Relaxed structures: Fm-3m Al(100) on I-43m Li3NbO4(100)

9 cells of Al(100) on 1 of Li3NbO4(100), with [01-1] along [001]; the film is strained by −0.9% and −0.9% in the plane and +1.2% along its normal. The learned potential PET-MAD placed the film on the substrate, for up to three pairs of terminations. DFT then relaxed up to 6 Å on each side of the interface, with the rest of the substrate held and the rest of the film rigid, and the same atoms of each slab alone.

The interface (Al54Li60Nb20O80), relaxed in r2SCAN+rVV10:
214
Lattice="8.3594 0 0 0 8.3594 0 0 0 46.08" pbc="T T F"
O 5.178 1.194 7.021
O 7.164 3.179 7.023
O 3.274 3.271 6.968
O 5.087 5.08 6.956
O 1.199 5.178 7.024
O 3.184 7.162 7.019
Li 3.192 0.909 7.054
Li 7.304 1.058 7.077
Li 0.918 3.193 7.058
Li 7.44 5.166 7.053
Li 1.058 7.301 7.081
Li 5.168 7.451 7.052
O 1.038 1.033 7.206
O 7.321 7.318 7.204
Nb 5.292 3.066 7.296
Nb 3.071 5.291 7.297
Nb 1.186 1.184 9.049
Nb 7.175 7.173 9.047
O 5.226 3.132 9.145
O 3.135 5.228 9.145
O 3.052 1.031 9.209
Li 5.063 0.999 9.228
O 1.033 3.051 9.207
Li 7.359 3.295 9.227
Li 1 5.065 9.225
O 7.325 5.308 9.207
O 5.309 7.326 9.207
Li 3.296 7.358 9.229
O 7.407 0.953 9.275
O 0.954 7.404 9.275
Li 3.157 3.155 9.395
Li 5.204 5.2 9.4
O 0.947 0.946 11.195
Li 3.287 1 11.247
Li 5.197 3.16 11.16
Li 1.003 3.285 11.244
Li 7.357 5.072 11.247
Li 3.16 5.199 11.16
Li 5.074 7.355 11.246
O 7.413 7.413 11.197
O 5.316 1.031 11.272
O 7.328 3.043 11.271
O 1.031 5.316 11.273
O 3.044 7.327 11.273
Nb 7.181 1.179 11.415
O 3.149 3.149 11.374
O 5.21 5.21 11.374
Nb 1.179 7.181 11.415
Nb 3.001 3.001 13.238
Nb 5.358 5.358 13.238
O 7.329 1.031 13.279
O 1.031 7.329 13.279
Li 5.191 0.886 13.406
O 3.149 1.137 13.386
O 1.137 3.149 13.386
Li 7.473 3.169 13.406
Li 0.886 5.191 13.406
O 7.222 5.21 13.386
O 5.21 7.222 13.386
Li 3.169 7.473 13.406
Li 1.011 1.011 13.53
O 5.133 3.227 13.463
O 3.227 5.133 13.463
Li 7.349 7.349 13.53
Li 7.349 1.011 15.303
Li 1.011 7.349 15.303
Li 3.169 0.886 15.427
O 5.21 1.137 15.447
O 7.222 3.149 15.447
Li 0.886 3.169 15.427
O 3.227 3.227 15.369
O 5.133 5.133 15.369
O 1.137 5.21 15.447
Li 7.473 5.191 15.427
O 3.149 7.222 15.447
Li 5.191 7.473 15.427
O 1.031 1.031 15.554
Nb 5.358 3.001 15.595
Nb 3.001 5.358 15.595
O 7.329 7.329 15.554
Nb 1.179 1.179 17.418
Nb 7.181 7.181 17.418
O 5.21 3.149 17.459
O 3.149 5.21 17.459
O 3.042 1.031 17.566
Li 5.066 1.011 17.585
O 7.406 0.953 17.643
O 1.031 3.042 17.566
Li 7.349 3.293 17.585
Li 1.011 5.066 17.585
O 7.329 5.317 17.566
Li 3.293 7.349 17.585
O 5.317 7.329 17.566
O 0.953 7.406 17.643
Li 3.169 3.169 17.71
Li 5.191 5.191 17.71
O 0.953 0.953 19.549
Li 5.191 3.169 19.482
Li 3.169 5.191 19.482
O 7.406 7.406 19.549
Li 3.293 1.011 19.607
O 5.317 1.031 19.627
O 7.329 3.042 19.627
Li 1.011 3.293 19.607
Li 7.349 5.066 19.607
O 1.031 5.317 19.627
O 3.042 7.329 19.627
Li 5.066 7.349 19.607
O 3.149 3.149 19.733
O 5.21 5.21 19.733
Nb 7.181 1.179 19.775
Nb 1.179 7.181 19.775
O 7.341 1.034 21.637
Nb 3.011 3.006 21.6
Nb 5.358 5.361 21.599
O 1.025 7.344 21.64
O 1.139 3.144 21.742
O 5.213 7.225 21.744
Li 5.182 0.891 21.772
Li 1.024 1.027 21.843
O 3.138 1.139 21.757
O 5.134 3.222 21.813
Li 7.468 3.179 21.757
O 3.225 5.126 21.807
Li 0.888 5.191 21.77
O 7.224 5.213 21.752
Li 3.165 7.483 21.774
Li 7.346 7.344 21.888
Li 7.344 1.032 23.593
Li 0.887 3.154 23.736
O 3.218 3.214 23.738
O 5.129 5.127 23.71
Li 0.994 7.356 23.708
Li 3.173 0.916 23.823
O 5.229 1.14 23.81
O 7.245 3.141 23.833
O 1.131 5.194 23.815
Li 7.487 5.176 23.811
O 3.127 7.234 23.787
Li 5.195 7.489 23.81
Nb 2.999 5.371 23.943
O 7.325 7.389 23.941
Nb 5.373 3.007 23.962
O 0.956 1.145 24.052
O 5.216 3.147 25.802
O 3.148 5.213 25.786
Nb 7.165 7.16 25.8
Nb 1.201 0.995 25.9
O 3.042 0.978 25.921
O 7.359 5.316 25.896
O 5.319 7.321 25.888
O 0.933 7.423 25.946
Li 5.048 1.025 26.015
Li 3.207 3.186 26.044
Li 1.069 5.31 26.02
Li 7.327 3.336 26.058
Li 5.145 5.148 26.146
Li 3.336 7.282 26.05
O 7.406 0.838 26.445
O 1.042 2.94 26.442
Al 7.182 0.8 28.282
Al 1.201 3.219 28.268
Al 4.417 0.626 29.049
Al 3.999 3.414 29.02
Al 1.468 5.977 29.035
Al 7.024 6.411 28.985
Al 1.512 0.556 29.079
Al 6.898 3.47 29.091
Al 4.239 6.181 29.086
Al 0.04 2.017 30.907
Al 2.814 2.014 30.997
Al 5.623 2.016 31.013
Al 0.039 4.787 30.986
Al 2.815 4.773 31.041
Al 5.604 4.812 31.032
Al 0.045 7.6 30.979
Al 2.85 7.57 31.016
Al 5.649 7.602 31.023
Al 1.436 0.62 32.938
Al 4.221 0.623 32.94
Al 7.027 0.632 32.91
Al 1.419 3.39 32.913
Al 4.23 3.398 32.947
Al 1.429 6.192 32.933
Al 4.224 6.193 32.938
Al 7.019 6.184 32.938
Al 7.016 3.399 32.952
Al 0.044 2.012 34.941
Al 2.83 2.012 34.941
Al 5.617 2.012 34.941
Al 0.044 4.798 34.941
Al 2.83 4.798 34.941
Al 5.617 4.798 34.941
Al 0.044 7.585 34.941
Al 2.83 7.585 34.941
Al 5.617 7.585 34.941
Al 1.435 0.618 36.971
Al 4.221 0.618 36.971
Al 7.008 0.618 36.971
Al 1.435 3.404 36.971
Al 4.221 3.404 36.971
Al 7.008 3.404 36.971
Al 1.435 6.19 36.971
Al 4.221 6.19 36.971
Al 7.008 6.19 36.971
Al 0.042 2.009 39.014
Al 2.829 2.009 39.014
Al 5.615 2.009 39.014
Al 0.042 4.796 39.014
Al 2.829 4.796 39.014
Al 5.615 4.796 39.014
Al 0.042 7.582 39.014
Al 2.829 7.582 39.014
Al 5.615 7.582 39.014

The strained slab of Fm-3m Al(100) alone (Al54), relaxed in r2SCAN+rVV10:
54
Lattice="8.3594 0 0 0 8.3594 0 0 0 24" pbc="T T F"
Al 1.432 0.622 7.115
Al 4.218 0.622 7.115
Al 7.005 0.622 7.115
Al 1.432 3.408 7.115
Al 4.218 3.408 7.115
Al 7.005 3.408 7.115
Al 1.432 6.194 7.115
Al 4.218 6.194 7.115
Al 7.005 6.194 7.115
Al 0.039 2.015 9.08
Al 2.825 2.015 9.08
Al 5.612 2.015 9.08
Al 0.039 4.801 9.08
Al 2.825 4.801 9.08
Al 5.612 4.801 9.08
Al 0.039 7.588 9.08
Al 2.825 7.588 9.08
Al 5.612 7.588 9.08
Al 1.432 0.622 10.995
Al 4.218 0.622 10.995
Al 7.005 0.622 10.995
Al 1.432 3.408 10.995
Al 4.218 3.408 10.995
Al 7.005 3.408 10.995
Al 1.432 6.195 10.995
Al 4.218 6.195 10.995
Al 7.005 6.195 10.995
Al 0.039 2.015 13.016
Al 2.825 2.015 13.016
Al 5.612 2.015 13.016
Al 0.039 4.802 13.016
Al 2.825 4.802 13.016
Al 5.612 4.802 13.016
Al 0.039 7.588 13.016
Al 2.825 7.588 13.016
Al 5.612 7.588 13.016
Al 1.43 0.621 15.045
Al 4.216 0.621 15.045
Al 7.003 0.621 15.045
Al 1.43 3.408 15.045
Al 4.216 3.408 15.045
Al 7.003 3.408 15.045
Al 1.43 6.194 15.045
Al 4.216 6.194 15.045
Al 7.003 6.194 15.045
Al 0.037 2.013 17.089
Al 2.823 2.013 17.089
Al 5.61 2.013 17.089
Al 0.037 4.799 17.089
Al 2.823 4.799 17.089
Al 5.61 4.799 17.089
Al 0.037 7.586 17.089
Al 2.823 7.586 17.089
Al 5.61 7.586 17.089
